Relaxed structures: SrMg2P2O8

Films of SrMg2P2O8 with (10-11) faces were cut to different thicknesses. Each has the bulk's composition, and bare surfaces. Indices refer to the conventional cell of the ordered crystal (P-3). The in-plane lattice was held at the bulk's, and all atoms relaxed.

SrMg2P2O8 (P-3), relaxed in HSE06:
{"group": "P-3", "cell": {"a": 5.238, "c": 7.868}, "sites": [["Mg", "2d", "1/3", "2/3", 0.3045], ["O", "2d", "1/3", "2/3", 0.5443], ["O", "6g", 0.0382, 0.4126, 0.8037], ["P", "2d", "1/3", "2/3", 0.7358], ["Sr", "1a", 0, 0, 0]]}

SrMg2P2O8 (P-3), relaxed in r2SCAN+rVV10:
{"group": "P-3", "cell": {"a": 5.218, "c": 7.812}, "sites": [["Mg", "2d", "1/3", "2/3", 0.3035], ["O", "2d", "1/3", "2/3", 0.5443], ["O", "6g", 0.0367, 0.4113, 0.8062], ["P", "2d", "1/3", "2/3", 0.7376], ["Sr", "1a", 0, 0, 0]]}

The (10-11) surface of SrMg2P2O8 (P-3), 3.9 Å film, relaxed in HSE06:
13
Lattice="5.2379 0 0 -2.6189 9.0822 0 0 0 16.1228" pbc="T T F"
O 4.173 0.136 6.976
O 0.393 3.359 6.996
O 0.548 5.911 7.333
Mg 0.305 7.817 7.491
O -1.23 8.987 7.825
P 0.119 4.512 7.919
Sr 2.619 2.261 8.061
P 5.119 0.011 8.204
O 3.849 4.618 8.298
Mg 2.314 5.788 8.632
O 2.071 7.694 8.79
O 4.845 1.164 9.127
O 1.065 4.386 9.147

The (10-11) surface of SrMg2P2O8 (P-3), 3.9 Å film, relaxed in PBEsol:
13
Lattice="5.2264 0 0 -2.6132 9.0709 0 0 0 16.1228" pbc="T T F"
O 4.14 0.167 6.973
O 0.417 3.321 6.978
O 0.561 5.896 7.328
Mg 0.298 7.809 7.504
O -1.228 9.005 7.834
P 0.135 4.478 7.911
Sr 2.613 2.259 8.061
P 5.092 0.039 8.212
O 3.841 4.583 8.289
Mg 2.315 5.779 8.619
O 2.052 7.692 8.795
O 4.81 1.197 9.145
O 1.086 4.35 9.15

The (10-11) surface of SrMg2P2O8 (P-3), 3.9 Å film, relaxed in r2SCAN:
13
Lattice="5.2338 0 0 -2.6169 9.0597 0 0 0 16.1228" pbc="T T F"
O 4.161 0.162 6.984
O 0.365 3.328 6.987
O 0.56 5.887 7.329
Mg 0.31 7.796 7.489
O -1.229 8.959 7.814
P 0.118 4.486 7.916
Sr 2.617 2.256 8.061
P 5.116 0.026 8.207
O 3.846 4.612 8.309
Mg 2.307 5.775 8.634
O 2.057 7.684 8.794
O 4.869 1.184 9.135
O 1.073 4.349 9.139

The (10-11) surface of SrMg2P2O8 (P-3), 3.9 Å film, relaxed in r2SCAN+rVV10:
13
Lattice="5.218 0 0 -2.609 9.0251 0 0 0 16.1228" pbc="T T F"
O 4.144 0.173 6.988
O 0.361 3.3 6.984
O 0.568 5.859 7.324
Mg 0.309 7.765 7.487
O -1.225 8.925 7.817
P 0.12 4.46 7.912
Sr 2.609 2.247 8.061
P 5.098 0.035 8.211
O 3.834 4.594 8.306
Mg 2.3 5.755 8.636
O 2.041 7.661 8.799
O 4.857 1.194 9.139
O 1.074 4.321 9.135

The (10-11) surface of SrMg2P2O8 (P-3), 7.8 Å film, relaxed in HSE06:
26
Lattice="5.2379 0 0 -2.6189 9.0822 0 0 0 20.0453" pbc="T T F"
O 4.043 0.034 6.827
O -0.142 5.719 7.193
Mg 0.194 7.573 7.248
O 0.485 3.284 7.623
O -1.331 8.783 7.574
P 2.42 8.784 7.954
Sr 2.606 2.028 8.114
P -0.166 4.535 8.167
O 1.961 7.366 8.382
O 3.579 4.274 8.533
O 4.787 0.714 9.072
Mg 2.382 5.659 9.225
O 0.569 4.97 9.482
O 2.05 1.815 10.563
Mg 0.237 1.125 10.821
O 3.07 6.07 10.973
O 4.278 2.51 11.512
O -1.961 8.501 11.663
P 2.785 2.249 11.878
Sr 0.013 4.756 11.931
P 2.818 7.082 12.092
O 2.134 3.5 12.422
O 1.331 7.083 12.471
Mg -0.194 8.294 12.797
O 2.761 1.065 12.852
O -1.424 6.751 13.219

The (10-11) surface of SrMg2P2O8 (P-3), 7.8 Å film, relaxed in PBEsol:
26
Lattice="5.2264 0 0 -2.6132 9.0709 0 0 0 20.0453" pbc="T T F"
O 4.01 0.042 6.83
O -0.153 5.692 7.188
Mg 0.179 7.552 7.268
O 0.508 3.251 7.631
O -1.33 8.788 7.593
P 2.397 8.782 7.968
Sr 2.6 1.998 8.121
P -0.165 4.502 8.173
O 1.942 7.348 8.395
O 3.558 4.223 8.531
O 4.743 0.731 9.09
Mg 2.378 5.628 9.215
O 0.558 4.955 9.503
O 2.055 1.82 10.543
Mg 0.235 1.148 10.83
O 3.097 6.044 10.955
O 4.281 2.553 11.514
O -1.942 8.498 11.65
P 2.779 2.273 11.872
Sr 0.014 4.777 11.924
P 2.829 7.064 12.077
O 2.105 3.525 12.414
O 1.33 7.059 12.453
Mg -0.179 8.294 12.777
O 2.766 1.083 12.858
O -1.397 6.733 13.216

The (10-11) surface of SrMg2P2O8 (P-3), 7.8 Å film, relaxed in r2SCAN:
26
Lattice="5.2338 0 0 -2.6169 9.0597 0 0 0 20.0453" pbc="T T F"
O 4.036 0.021 6.828
O -0.146 5.679 7.2
Mg 0.188 7.534 7.262
O 0.46 3.235 7.637
O -1.331 8.748 7.591
P 2.41 8.753 7.965
Sr 2.613 2.003 8.101
P -0.178 4.496 8.181
O 1.947 7.333 8.399
O 3.558 4.246 8.546
O 4.769 0.711 9.08
Mg 2.368 5.626 9.236
O 0.559 4.933 9.497
O 2.058 1.835 10.548
Mg 0.249 1.141 10.809
O 3.082 6.057 10.966
O 4.293 2.521 11.5
O -1.947 8.494 11.647
P 2.795 2.271 11.865
Sr 0.004 4.765 11.945
P 2.824 7.074 12.081
O 2.157 3.532 12.408
O 1.331 7.079 12.455
O 2.763 1.088 12.846
Mg -0.188 8.293 12.783
O -1.419 6.747 13.217

The (10-11) surface of SrMg2P2O8 (P-3), 7.8 Å film, relaxed in r2SCAN+rVV10:
26
Lattice="5.218 0 0 -2.609 9.0251 0 0 0 20.0453" pbc="T T F"
O 4.024 0.004 6.832
O -0.147 5.631 7.206
Mg 0.184 7.484 7.274
O -1.326 8.702 7.614
O 0.448 3.188 7.657
P 2.397 8.706 7.977
Sr 2.612 1.976 8.094
P -0.184 4.454 8.195
O 1.932 7.287 8.411
O 3.536 4.209 8.558
O 4.735 0.699 9.088
Mg 2.356 5.586 9.249
O 0.551 4.896 9.51
O 2.058 1.846 10.535
Mg 0.253 1.155 10.797
O 3.092 6.043 10.957
O 4.291 2.532 11.487
O -1.932 8.479 11.634
P 2.793 2.287 11.85
Sr -0.003 4.765 11.952
P 2.821 7.06 12.068
O 2.161 3.554 12.389
O 1.326 7.064 12.431
O 2.756 1.111 12.839
Mg -0.184 8.283 12.771
O -1.415 6.737 13.213

The (10-11) surface of SrMg2P2O8 (P-3), 11.8 Å film, relaxed in HSE06:
39
Lattice="5.2379 0 0 -2.6189 9.0822 0 0 0 23.9677" pbc="T T F"
O 1.485 8.993 6.731
O -0.172 5.721 7.242
Mg 0.212 7.552 7.258
O 0.475 3.298 7.625
O -1.294 8.788 7.597
P 2.438 8.755 7.911
Sr 2.575 2.074 8.08
P -0.155 4.539 8.215
O 2.011 7.353 8.425
O 3.6 4.271 8.63
O 4.731 0.752 8.95
Mg 2.426 5.674 9.354
O 0.609 4.958 9.514
O 1.806 2.038 10.54
Mg 0.133 0.995 10.744
O 3.072 5.859 11.217
O 4.137 2.309 11.487
O 2.753 8.332 11.451
P 2.659 2.048 11.833
Sr 0 4.523 11.984
P 2.579 6.997 12.135
O 2.485 0.714 12.516
O 1.101 6.737 12.481
O 2.166 3.186 12.75
Mg -0.133 8.05 13.223
O -1.806 7.007 13.428
O -0.609 4.087 14.454
Mg 2.812 3.372 14.613
O 0.507 8.294 15.017
O 1.637 4.774 15.338
O 3.226 1.692 15.543
P 0.155 4.506 15.752
Sr 2.663 6.971 15.887
P 2.8 0.29 16.057
O -0.475 5.748 16.342
O 1.294 0.257 16.37
Mg -0.212 1.493 16.709
O 0.172 3.324 16.725
O 3.753 0.053 17.237

The (10-11) surface of SrMg2P2O8 (P-3), 11.8 Å film, relaxed in PBEsol:
39
Lattice="5.2264 0 0 -2.6132 9.0709 0 0 0 23.9677" pbc="T T F"
O 1.449 9.017 6.79
O -0.18 5.693 7.241
Mg 0.202 7.532 7.313
O 0.498 3.259 7.638
O -1.294 8.79 7.645
P 2.418 8.756 7.97
Sr 2.591 2.039 8.084
P -0.152 4.505 8.224
O 1.991 7.332 8.462
O 3.581 4.22 8.631
O 4.707 0.761 9.028
Mg 2.42 5.63 9.361
O 0.593 4.943 9.541
O 1.839 2.093 10.506
Mg 0.199 0.994 10.803
O 3.064 5.79 11.229
O 2.838 8.285 11.453
O 4.168 2.293 11.551
P 2.659 2.083 11.834
Sr 0 4.517 11.984
P 2.568 6.951 12.133
O 1.059 6.741 12.416
O 2.389 0.749 12.515
O 2.163 3.245 12.738
Mg -0.199 8.04 13.164
O -1.839 6.941 13.461
O -0.593 4.091 14.427
Mg 2.806 3.404 14.607
O 0.519 8.274 14.94
O 1.646 4.815 15.337
O 3.235 1.702 15.506
P 0.152 4.529 15.744
Sr 2.635 6.995 15.884
P 2.808 0.278 15.997
O 1.294 0.244 16.322
O -0.498 5.775 16.33
Mg -0.202 1.502 16.655
O 0.18 3.341 16.727
O 3.778 0.017 17.177

The (10-11) surface of SrMg2P2O8 (P-3), 11.8 Å film, relaxed in r2SCAN:
39
Lattice="5.2338 0 0 -2.6169 9.0597 0 0 0 23.9677" pbc="T T F"
O 1.46 8.986 6.786
O -0.179 5.681 7.241
Mg 0.202 7.515 7.299
O 0.452 3.246 7.633
O -1.305 8.751 7.634
P 2.423 8.729 7.961
Sr 2.592 2.037 8.069
P -0.169 4.498 8.219
O 1.988 7.319 8.46
O 3.578 4.238 8.633
O 4.726 0.743 9.012
Mg 2.408 5.628 9.366
O 0.592 4.922 9.521
O 1.831 2.079 10.524
Mg 0.186 0.991 10.786
O 3.048 5.8 11.225
O 4.16 2.279 11.527
O 2.818 8.283 11.452
P 2.664 2.068 11.834
Sr 0 4.512 11.984
P 2.57 6.955 12.134
O 1.074 6.744 12.44
O 2.416 0.74 12.516
O 2.185 3.223 12.742
Mg -0.186 8.032 13.182
O -1.831 6.945 13.443
O -0.592 4.101 14.447
Mg 2.826 3.395 14.602
O 0.508 8.281 14.956
O 1.656 4.785 15.335
O 3.246 1.704 15.508
P 0.169 4.525 15.749
Sr 2.641 6.986 15.899
P 2.811 0.294 16.007
O 1.305 0.273 16.333
O -0.452 5.777 16.335
Mg -0.202 1.508 16.669
O 0.179 3.343 16.727
O 3.774 0.037 17.182

The (10-11) surface of SrMg2P2O8 (P-3), 11.8 Å film, relaxed in r2SCAN+rVV10:
39
Lattice="5.218 0 0 -2.609 9.0251 0 0 0 23.9677" pbc="T T F"
O 1.443 8.994 6.961
O -0.123 5.632 7.225
Mg 0.206 7.473 7.41
O 0.425 3.176 7.641
O -1.304 8.69 7.77
Sr 2.609 1.996 8.087
P 2.414 8.698 8.125
P -0.184 4.447 8.198
O 3.531 4.218 8.563
O 1.954 7.281 8.583
O 4.747 0.724 9.202
Mg 2.355 5.537 9.367
O 0.533 4.863 9.526
O 1.898 2.212 10.511
Mg 0.344 0.963 10.949
O 2.974 5.665 11.222
O -2.166 8.145 11.473
O 4.194 2.177 11.678
P 2.666 2.136 11.856
Sr 0 4.494 11.984
P 2.552 6.852 12.111
O 1.024 6.812 12.29
O 2.166 0.844 12.495
O 2.244 3.324 12.745
Mg -0.344 8.026 13.019
O -1.898 6.777 13.456
O -0.533 4.125 14.441
Mg 2.863 3.451 14.6
O 0.471 8.264 14.766
O 3.264 1.708 15.385
O 1.687 4.77 15.405
P 2.804 0.291 15.843
P 0.184 4.542 15.769
Sr 2.609 6.992 15.88
O 1.304 0.299 16.198
O -0.425 5.812 16.327
Mg -0.206 1.515 16.558
O 0.123 3.356 16.743
O 1.166 9.019 17.007
